Relaxed point defects in Ag2LiSbS4 (I-4)

Each is one defect in a periodic cell, named by the atoms that it adds and removes. Nearby atoms may have rearranged, and its site needn't be the most stable one. Unless it was free, the lattice is the bulk crystal's, which may come from another functional.

One S vacancy (Ag12Li6S23Sb6, charge +2), loosely relaxed in r2SCAN+rVV10:
47
Lattice="2.8717 -8.615 -5.5407 2.8717 8.615 -5.5407 8.615 -2.8717 5.5407" pbc="T T T"
Ag 5.769 -2.774 -8.312
Li 8.753 -0.163 -8.045
Ag 5.319 3.168 -7.868
S 4.416 -4.412 -7.05
S 4.363 1.129 -6.997
S 7.169 -1.403 -6.811
Ag 2.982 -2.9 -5.665
Ag 8.703 -2.968 -5.57
Ag 2.957 2.764 -5.593
Sb 5.601 -5.842 -5.504
Sb 5.733 -0.047 -5.467
Ag 8.673 2.795 -5.5
Sb 5.75 5.769 -5.506
S 6.998 -4.279 -4.297
S 10.201 -1.354 -4.196
S 7.048 1.422 -4.154
S 4.391 4.36 -4.17
S 12.724 -4.399 -4.111
S 4.395 -1.432 -4.117
Ag 8.522 -5.615 -2.92
Li 5.769 -2.871 -2.774
Li 11.371 -2.928 -2.784
Ag 8.625 0.021 -2.79
Ag 2.952 0.134 -2.766
Li 5.76 2.934 -2.793
S 10.127 -9.861 -1.379
S 7.313 -7.246 -1.405
S 9.98 -4.232 -1.365
S 7.236 -1.552 -1.406
S 1.555 -1.499 -1.417
S 10.078 1.532 -1.382
S 4.32 1.653 -1.376
S 7.295 4.164 -1.413
S 4.31 -4.19 -1.315
Ag 11.118 5.361 -0.371
Ag 5.691 -0.026 -0.108
Sb 8.703 -8.579 0.016
Sb 8.622 -2.862 0.003
Sb 8.61 2.765 -0.004
S 10.026 -7.138 1.36
S 7.278 -4.251 1.395
S 9.927 -1.456 1.383
S 4.181 -1.407 1.399
S 7.211 1.446 1.363
Li 8.641 0.065 2.7
Li 8.644 -5.705 2.758
Ag 5.789 -2.791 2.795

One S vacancy (Ag12Li6S23Sb6), relaxed in r2SCAN+rVV10:
47
Lattice="2.8717 -8.615 -5.5407 2.8717 8.615 -5.5407 8.615 -2.8717 5.5407" pbc="T T T"
Ag 5.792 -2.956 -8.176
Li 8.67 -0.022 -8.216
Ag 5.291 3.154 -7.899
S 4.318 1.145 -6.992
S 4.41 -4.562 -6.896
S 7.181 -1.286 -6.931
Ag 3.052 -2.929 -5.609
Ag 2.927 2.803 -5.607
Ag 8.606 -2.99 -5.548
Sb 5.773 -0.022 -5.518
Sb 5.575 -5.999 -5.323
S 6.953 -4.329 -4.216
S 10.163 -1.411 -4.201
S 7.039 1.463 -4.185
S 4.417 4.354 -4.196
S 12.771 -4.463 -4.085
S 4.439 -1.377 -4.131
Ag 8.583 -5.588 -2.876
Li 11.399 -2.956 -2.838
Li 5.768 -2.88 -2.8
Ag 8.603 0.032 -2.798
Li 5.724 2.92 -2.759
Ag 2.998 0.187 -2.744
S 7.291 -7.279 -1.437
S 4.279 -4.157 -1.384
S 7.236 -1.577 -1.413
S 1.56 -1.478 -1.417
S 10.058 1.561 -1.403
S 7.296 4.179 -1.428
S 10.13 -9.832 -1.336
S 10.053 -4.228 -1.339
S 4.321 1.693 -1.322
Ag 11.122 5.387 -0.319
Ag 5.709 -0.001 -0.104
Sb 8.626 -8.591 0.017
Ag 5.811 -5.754 -0.002
Sb 8.65 -2.861 -0.018
Sb 2.882 -2.838 0.021
Sb 8.598 2.799 -0.003
S 9.943 -7.128 1.349
S 7.306 -4.234 1.377
S 4.179 -1.42 1.408
S 9.93 -1.449 1.386
S 7.251 1.444 1.368
Li 8.665 0.083 2.742
Li 8.633 -5.674 2.771
Ag 5.842 -2.771 2.829

One S vacancy (Ag12Li6S23Sb6, charge -2), loosely relaxed in r2SCAN+rVV10:
47
Lattice="2.8717 -8.615 -5.5407 2.8717 8.615 -5.5407 8.615 -2.8717 5.5407" pbc="T T T"
Ag 6.087 -3.055 -8.274
Ag 5.366 3.087 -7.982
S 4.473 -4.489 -6.983
S 7.191 -1.218 -6.991
S 4.285 1.114 -7.01
Ag 8.778 -2.79 -5.654
Ag 2.957 -3.021 -5.608
Ag 3.059 2.925 -5.649
Sb 5.724 -0.068 -5.513
Sb 5.643 -5.92 -5.39
Ag 8.543 2.859 -5.138
S 7.141 -4.277 -4.44
S 4.637 4.432 -4.411
S 10.298 -1.304 -4.291
S 4.413 -1.481 -4.125
S 6.931 1.323 -4.004
S 12.617 -4.679 -3.876
Ag 8.478 -5.75 -2.93
Li 5.844 -3.082 -2.878
Li 11.317 -2.934 -2.865
Li 5.715 -8.452 -2.81
Ag 8.715 -0.062 -2.807
Ag 2.866 0.045 -2.756
Li 5.662 3.006 -2.794
S 4.574 -4.603 -1.547
S 7.191 -1.606 -1.455
S 7.348 4.152 -1.453
S 6.955 -7.023 -1.38
S 9.965 -4.271 -1.399
S 4.294 1.642 -1.432
S 10.041 1.583 -1.408
S 10.368 -9.891 -1.156
S 1.333 -1.189 -1.162
Sb 3.109 -2.735 -0.313
Sb 8.643 -8.403 -0.185
Ag 5.558 -0.094 -0.088
Sb 8.602 -2.89 -0.042
Sb 8.528 2.719 0.021
Ag 10.86 5.341 0.048
S 9.999 -1.438 1.214
S 7.203 1.298 1.372
S 9.858 -7.054 1.451
S 7.271 -4.134 1.477
S 4.144 -1.443 1.538
Li 8.744 -0.036 2.742
Li 8.665 -5.49 2.896
Ag 5.862 -2.571 2.994

One S vacancy (Ag12Li6S23Sb6, charge -1, atomic moments summing to 0.7 μB), loosely relaxed in r2SCAN+rVV10:
47
Lattice="2.8717 -8.615 -5.5407 2.8717 8.615 -5.5407 8.615 -2.8717 5.5407" pbc="T T T"
Ag 5.833 -2.952 -8.186
Li 8.642 -0.008 -8.248
Ag 5.288 3.131 -7.897
S 4.309 1.131 -6.984
S 4.412 -4.534 -6.909
S 7.191 -1.281 -6.928
Ag 3.024 -2.949 -5.565
Ag 2.977 2.84 -5.61
Ag 8.679 -2.927 -5.544
Sb 5.775 -0.026 -5.505
Sb 5.578 -5.981 -5.335
S 6.999 -4.307 -4.287
S 10.178 -1.415 -4.154
S 4.443 4.357 -4.197
S 12.75 -4.486 -4.053
S 4.445 -1.399 -4.121
S 7.028 1.452 -4.139
Ag 8.558 -5.631 -2.892
Li 11.383 -2.97 -2.823
Li 5.795 -2.921 -2.826
Ag 8.624 0.025 -2.784
Ag 2.967 0.153 -2.755
Li 5.706 2.927 -2.751
S 7.158 -7.202 -1.478
S 4.335 -4.229 -1.439
S 7.218 -1.585 -1.414
S 1.5 -1.412 -1.383
S 10.069 1.572 -1.404
S 7.298 4.171 -1.434
S 10.218 -9.861 -1.342
S 10.03 -4.252 -1.345
S 4.31 1.674 -1.34
Ag 11.069 5.376 -0.28
Ag 5.682 -0.015 -0.083
Sb 8.616 -8.551 -0.03
Ag 5.759 -5.75 0.007
Sb 8.639 -2.873 -0.026
Sb 2.921 -2.832 -0.03
Sb 8.591 2.788 0
S 9.955 -1.444 1.327
S 9.939 -7.088 1.407
S 7.289 -4.229 1.372
S 4.195 -1.427 1.449
S 7.254 1.418 1.374
Li 8.7 0.056 2.73
Li 8.637 -5.626 2.787
Ag 5.855 -2.747 2.867

One S vacancy (Ag12Li6S23Sb6, charge +1, atomic moments summing to 0.7 μB), loosely relaxed in r2SCAN+rVV10:
47
Lattice="2.8717 -8.615 -5.5407 2.8717 8.615 -5.5407 8.615 -2.8717 5.5407" pbc="T T T"
Ag 5.767 -2.809 -8.303
Li 8.745 -0.156 -8.065
Ag 5.303 3.164 -7.865
S 4.424 -4.46 -7.016
S 4.352 1.123 -6.997
S 7.169 -1.382 -6.839
Ag 3.006 -2.917 -5.654
Ag 8.69 -2.975 -5.555
Ag 2.962 2.776 -5.606
Sb 5.749 -0.046 -5.476
Ag 8.689 2.822 -5.496
Sb 5.577 -5.905 -5.444
S 6.979 -4.294 -4.279
S 10.198 -1.368 -4.194
S 7.044 1.428 -4.162
S 4.403 4.357 -4.179
S 12.719 -4.402 -4.116
S 4.404 -1.419 -4.123
Ag 8.541 -5.612 -2.912
Li 5.763 -2.881 -2.786
Li 11.369 -2.936 -2.795
Ag 8.622 0.021 -2.778
Ag 2.963 0.151 -2.763
Li 5.744 2.925 -2.792
S 10.128 -9.84 -1.372
S 7.303 -7.262 -1.415
S 10.001 -4.232 -1.36
S 7.23 -1.574 -1.412
S 1.556 -1.498 -1.418
S 10.074 1.55 -1.388
S 4.317 1.681 -1.371
S 7.289 4.162 -1.43
S 4.302 -4.176 -1.335
Ag 11.116 5.369 -0.373
Ag 5.698 -0.005 -0.114
Sb 8.679 -8.577 0.013
Sb 8.627 -2.864 -0.007
Sb 2.883 -2.841 0.029
Sb 8.598 2.78 -0.009
S 9.999 -7.134 1.361
S 7.3 -4.242 1.402
S 9.932 -1.45 1.37
S 4.182 -1.408 1.397
S 7.23 1.445 1.361
Li 8.654 0.072 2.704
Li 8.644 -5.697 2.766
Ag 5.804 -2.776 2.806
